Relaxed structures: PdSe2 on MoO3

In the stack, the two sheets are strained by up to about 3% to share a cell.

The stack (Mo18O54Pd8Se16), relaxed in r2SCAN+rVV10:
96
Lattice="11.1483 0 0 0 11.6516 0 0 0 24.6559" pbc="T T F"
O 2.784 0.116 7.027
O 6.499 0.116 7.027
O 10.22 0.118 7.028
O 2.786 3.998 7.026
O 6.502 4.001 7.026
O 10.214 4.001 7.026
O 2.785 7.886 7.028
O 6.5 7.883 7.028
O 10.217 7.884 7.028
Mo 2.785 0.265 8.691
Mo 6.502 0.267 8.691
Mo 10.221 0.266 8.692
Mo 6.506 4.15 8.69
Mo 10.216 4.15 8.69
Mo 2.786 4.151 8.691
Mo 2.786 8.035 8.692
Mo 6.502 8.034 8.692
Mo 10.221 8.034 8.693
O 2.787 2.011 8.917
O 6.502 2.013 8.919
O 10.22 2.012 8.921
O 2.787 5.896 8.916
O 6.505 5.895 8.919
O 10.218 5.895 8.919
O 2.787 9.78 8.922
O 6.503 9.779 8.918
O 10.22 9.78 8.92
O 0.93 0.002 9.221
O 4.644 0.003 9.218
O 8.362 0.006 9.214
O 0.926 3.888 9.214
O 4.648 3.889 9.22
O 8.361 3.886 9.22
O 0.929 7.772 9.218
O 4.644 7.771 9.22
O 8.362 7.77 9.22
O 2.788 3.863 11.033
O 6.506 3.863 11.075
O 10.219 3.863 11.073
O 2.788 7.749 11.072
O 6.504 7.748 11.059
O 10.222 7.747 11.068
O 2.788 11.631 11.076
O 6.503 11.632 11.051
O 10.222 11.632 11.07
O 8.364 9.639 11.348
O 0.93 1.87 11.374
O 4.647 1.869 11.375
O 8.363 1.872 11.384
O 0.93 5.758 11.367
O 4.647 5.759 11.366
O 8.362 5.754 11.391
O 0.93 9.639 11.389
O 4.646 9.638 11.367
Mo 0.935 3.629 11.579
Mo 4.642 3.628 11.571
Mo 8.364 3.629 11.607
Mo 0.931 7.512 11.602
Mo 4.647 7.513 11.589
Mo 8.362 7.516 11.585
Mo 0.93 11.398 11.603
Mo 4.65 11.393 11.587
Mo 8.361 11.392 11.582
O 0.984 3.783 13.248
O 4.587 3.793 13.241
O 8.373 3.762 13.28
O 0.931 7.637 13.275
O 4.659 7.655 13.263
O 8.352 7.689 13.254
O 0.926 11.542 13.275
O 4.682 11.525 13.26
O 8.336 11.509 13.255
Se 3.668 0.866 16.113
Se 9.256 0.877 16.136
Se 5.325 3.752 16.144
Se 10.86 3.767 16.141
Se 3.668 6.667 16.078
Se 9.249 6.669 16.115
Se 5.309 9.607 16.07
Se 10.874 9.603 16.087
Pd 0.312 0.174 16.888
Pd 5.88 0.174 16.883
Pd 3.096 3.087 16.893
Pd 8.662 3.088 16.929
Pd 0.309 5.996 16.891
Pd 5.88 5.997 16.878
Pd 3.1 8.908 16.851
Pd 8.67 8.909 16.867
Se 0.893 8.227 17.644
Se 6.455 8.231 17.644
Se 0.894 2.394 17.684
Se 6.46 2.386 17.724
Se 2.523 5.319 17.673
Se 8.083 5.32 17.692
Se 2.519 11.127 17.665
Se 8.087 11.127 17.66
